Relaxed structures: P21/m HfSe3(001) on F-43m ScNiSb(110)

4 cells of HfSe3(001) on 3 of ScNiSb(110), with [010] along [1-1-2]; the film is strained by −0.2% and −2.3% in the plane and +1.1% along its normal. The learned potential PET-MAD placed the film on the substrate, for up to three pairs of terminations. DFT then relaxed up to 6 Å on each side of the interface, with the rest of the substrate held and the rest of the film rigid, and the same atoms of each slab alone.

The interface (24 Hf, 33 Ni, 33 Sb, 33 Sc and 72 Se atoms), relaxed in r2SCAN+rVV10:
195
Lattice="4.2891 6.0657 0 -8.5783 6.0657 0 0 0 64" pbc="T T F"
Sb 0 3.015 7.286
Sb -4.289 9.081 7.286
Sb 0 9.081 7.286
Sc -4.288 6.031 7.489
Sc 0.001 6.031 7.489
Sc -4.288 12.096 7.489
Ni -2.145 4.454 7.588
Ni 2.144 4.454 7.588
Ni -2.145 10.52 7.588
Sc -2.142 3.027 9.539
Sc -6.431 9.093 9.539
Sc -2.142 9.093 9.539
Ni 0 1.508 9.583
Sb -6.434 6.076 9.568
Sb -2.145 6.076 9.568
Sb 2.144 6.076 9.568
Ni -4.289 7.574 9.583
Ni 0 7.574 9.583
Sc 0.002 0.001 11.703
Sb -4.29 3.034 11.701
Sb -0.001 3.034 11.701
Ni -2.145 4.547 11.704
Ni 2.144 4.547 11.704
Sc -4.287 6.067 11.703
Sc 0.002 6.067 11.703
Sb -4.29 9.1 11.701
Ni -2.145 10.612 11.704
Ni 0 1.516 13.829
Sc -2.145 3.033 13.829
Sc 2.145 3.033 13.829
Sb -6.434 6.066 13.829
Sb -2.145 6.066 13.829
Sb 2.145 6.066 13.829
Ni -4.289 7.582 13.829
Ni 0 7.582 13.829
Sc -2.145 9.099 13.829
Sc 0 0 15.974
Sb -4.289 3.033 15.974
Sb 0 3.033 15.974
Ni -6.434 4.549 15.974
Ni -2.145 4.549 15.974
Ni 2.145 4.549 15.974
Sc -4.289 6.066 15.974
Sc 0 6.066 15.974
Sb -4.289 9.099 15.974
Ni 0 1.516 18.119
Sc -2.145 3.033 18.119
Sc 2.145 3.033 18.119
Sb -6.434 6.066 18.119
Sb -2.145 6.066 18.119
Sb 2.145 6.066 18.119
Ni -4.289 7.582 18.119
Ni 0 7.582 18.119
Sc -2.145 9.099 18.119
Sc 0 0 20.263
Sb -4.289 3.033 20.263
Sb 0 3.033 20.263
Ni -6.434 4.549 20.263
Ni -2.145 4.549 20.263
Ni 2.145 4.549 20.263
Sc -4.289 6.066 20.263
Sc 0 6.066 20.263
Sb -4.289 9.099 20.263
Ni 0 1.516 22.408
Sc -2.145 3.033 22.408
Sc 2.145 3.033 22.408
Sb -6.434 6.066 22.408
Sb -2.145 6.066 22.408
Sb 2.145 6.066 22.408
Ni -4.289 7.582 22.408
Ni 0 7.582 22.408
Sc -2.145 9.099 22.408
Sb 0.008 3.021 24.522
Ni -2.144 4.549 24.53
Ni 2.149 4.547 24.519
Sc -0.001 6.053 24.543
Sb -4.285 9.081 24.538
Sb -0.003 9.091 24.541
Ni -6.428 4.545 24.568
Sc -4.307 6.055 24.567
Sc -4.267 12.108 24.558
Sc -2.112 2.999 26.639
Sc -6.43 9.062 26.635
Ni 0.01 1.475 26.661
Sb -2.158 6.064 26.68
Sb 2.146 6.059 26.651
Ni -4.282 7.548 26.708
Ni 0.001 7.564 26.678
Sc -2.157 9.084 26.701
Sb -6.422 6.05 26.806
Sb -4.234 3.144 28.648
Sb 0.014 3.1 28.68
Ni -2.14 4.526 28.72
Ni 2.118 4.546 28.674
Sb -4.318 9.214 28.705
Sc -0.092 6.101 28.924
Ni -2.08 10.539 28.873
Sc -0.075 0.059 29.002
Sc -4.209 6.178 29.058
Se 1.974 6.153 30.484
Se -1.953 5.515 30.902
Se -1.839 10.264 31.414
Se -4.053 7.2 31.588
Se -6.223 8.536 31.605
Se 0.279 8.61 31.582
Se -3.928 11.754 31.654
Se 0.151 3.704 31.758
Hf 2.398 4.727 32.933
Hf -3.979 4.813 32.993
Hf -1.841 7.895 32.994
Hf 0.43 1.749 33.353
Se 0.302 6.283 34.016
Se -1.849 3.228 34.096
Se -3.97 9.35 34.088
Se -6.061 6.269 34.159
Se -2.845 6.299 34.986
Se -0.754 9.347 35.005
Se 1.472 3.323 35.136
Se 3.464 6.215 35.061
Hf -0.746 4.768 36.067
Hf -5.035 7.8 36.067
Hf 1.399 7.8 36.067
Hf -2.89 10.833 36.067
Se -0.897 2.51 37.691
Se -2.72 3.992 37.702
Se -5.186 5.543 37.691
Se 1.248 5.543 37.691
Se -7.009 7.025 37.702
Se -0.576 7.025 37.702
Se -3.041 8.576 37.691
Se -4.865 10.058 37.702
Se 1.478 3.299 40.976
Se -0.997 4.841 40.981
Se -2.811 6.332 40.976
Se 3.623 6.332 40.976
Se -5.286 7.874 40.981
Se 1.148 7.874 40.981
Se -0.667 9.365 40.976
Se -3.142 10.907 40.981
Hf -2.976 4.068 42.612
Hf -7.265 7.101 42.612
Hf -0.831 7.101 42.612
Hf -5.121 10.134 42.612
Se -0.832 2.556 43.615
Se -5.122 5.589 43.615
Se 1.312 5.589 43.615
Se -2.977 8.622 43.615
Se -1.909 5.588 44.585
Se -6.198 8.621 44.585
Se 0.236 8.621 44.585
Se -4.053 11.654 44.585
Hf 0.236 4.073 45.59
Hf -4.053 7.106 45.59
Hf 2.381 7.106 45.59
Hf -1.908 10.139 45.59
Se 0.085 1.816 47.214
Se -1.738 3.298 47.225
Se -4.204 4.848 47.214
Se 2.23 4.848 47.214
Se -6.027 6.331 47.225
Se 0.406 6.331 47.225
Se -2.059 7.881 47.214
Se -3.883 9.364 47.225
Se -0.015 4.147 50.504
Se -1.829 5.638 50.499
Se -4.304 7.18 50.504
Se 2.129 7.18 50.504
Se -6.118 8.671 50.499
Se 0.315 8.671 50.499
Se -2.16 10.213 50.504
Se -3.974 11.704 50.499
Hf -1.994 3.373 52.136
Hf -6.283 6.406 52.136
Hf 0.151 6.406 52.136
Hf -4.139 9.439 52.136
Se 0.15 1.86 53.144
Se -4.139 4.893 53.144
Se 2.295 4.893 53.144
Se -1.994 7.926 53.144
Se -0.923 4.891 54.106
Se -5.212 7.924 54.106
Se 1.222 7.924 54.106
Se -3.067 10.957 54.106
Hf 1.224 3.374 55.128
Hf -3.065 6.407 55.128
Hf 3.369 6.407 55.128
Hf -0.92 9.44 55.128
Se -0.811 2.536 56.74
Se -3.162 4.212 56.733
Se -5.1 5.569 56.74
Se 1.334 5.569 56.74
Se -7.451 7.245 56.733
Se -1.018 7.245 56.733
Se -2.955 8.602 56.74
Se -5.307 10.278 56.733

The strained slab of P21/m HfSe3(001) alone (24 Hf and 72 Se atoms), relaxed in r2SCAN+rVV10:
96
Lattice="4.2891 6.0657 0 -8.5783 6.0657 0 0 0 38.4" pbc="T T F"
Se 0.45 3.879 6.565
Se -1.908 5.542 6.551
Se -3.839 6.911 6.565
Se 2.599 6.909 6.556
Se -6.197 8.576 6.551
Se 0.242 8.572 6.56
Se -1.69 9.941 6.556
Se -4.047 11.605 6.56
Hf 0.347 1.675 8.181
Hf -3.942 4.707 8.181
Hf 2.492 4.708 8.181
Hf -1.797 7.74 8.181
Se -1.798 3.191 9.194
Se -6.087 6.224 9.194
Se 0.346 6.224 9.194
Se -3.943 9.257 9.194
Se 1.42 3.191 10.157
Se -2.869 6.224 10.157
Se 3.564 6.224 10.157
Se -0.725 9.257 10.157
Hf -0.727 4.706 11.169
Hf -5.016 7.739 11.169
Hf 1.418 7.739 11.169
Hf -2.871 10.772 11.169
Se -0.878 2.448 12.793
Se -2.701 3.93 12.804
Se -5.167 5.481 12.793
Se 1.267 5.481 12.793
Se -6.99 6.963 12.804
Se -0.556 6.963 12.804
Se -3.022 8.514 12.793
Se -4.846 9.996 12.804
Se 1.497 3.238 16.078
Se -0.978 4.78 16.083
Se -2.792 6.271 16.078
Se 3.642 6.271 16.078
Se -5.267 7.813 16.083
Se 1.167 7.813 16.083
Se -0.648 9.303 16.078
Se -3.123 10.846 16.083
Hf -2.957 4.006 17.714
Hf -7.246 7.039 17.714
Hf -0.812 7.039 17.714
Hf -5.102 10.072 17.714
Se -0.813 2.494 18.717
Se -5.102 5.527 18.717
Se 1.331 5.527 18.717
Se -2.958 8.56 18.717
Se -1.89 5.527 19.686
Se -6.179 8.56 19.686
Se 0.255 8.56 19.686
Se -4.034 11.592 19.686
Hf 0.255 4.011 20.692
Hf -4.034 7.044 20.692
Hf 2.4 7.044 20.692
Hf -1.889 10.077 20.692
Se 0.104 1.754 22.316
Se -1.719 3.236 22.327
Se -4.185 4.787 22.316
Se 2.249 4.787 22.316
Se -6.008 6.269 22.327
Se 0.426 6.269 22.327
Se -2.04 7.82 22.316
Se -3.864 9.302 22.327
Se 0.004 4.085 25.606
Se -1.81 5.576 25.601
Se -4.285 7.118 25.606
Se 2.149 7.118 25.606
Se -6.099 8.609 25.601
Se 0.334 8.609 25.601
Se -2.14 10.151 25.606
Se -3.955 11.642 25.601
Hf -1.975 3.312 27.237
Hf -6.264 6.345 27.237
Hf 0.17 6.345 27.237
Hf -4.12 9.378 27.237
Se 0.169 1.799 28.246
Se -4.12 4.832 28.246
Se 2.314 4.832 28.246
Se -1.975 7.864 28.246
Se -0.904 4.83 29.207
Se -5.193 7.863 29.207
Se 1.241 7.863 29.207
Se -3.048 10.895 29.207
Hf 1.244 3.312 30.23
Hf -3.046 6.345 30.23
Hf 3.388 6.345 30.23
Hf -0.901 9.378 30.23
Se -0.791 2.474 31.842
Se -3.143 4.151 31.834
Se -5.08 5.507 31.842
Se 1.353 5.507 31.842
Se -7.432 7.184 31.834
Se -0.999 7.184 31.834
Se -2.936 8.54 31.842
Se -5.288 10.216 31.834
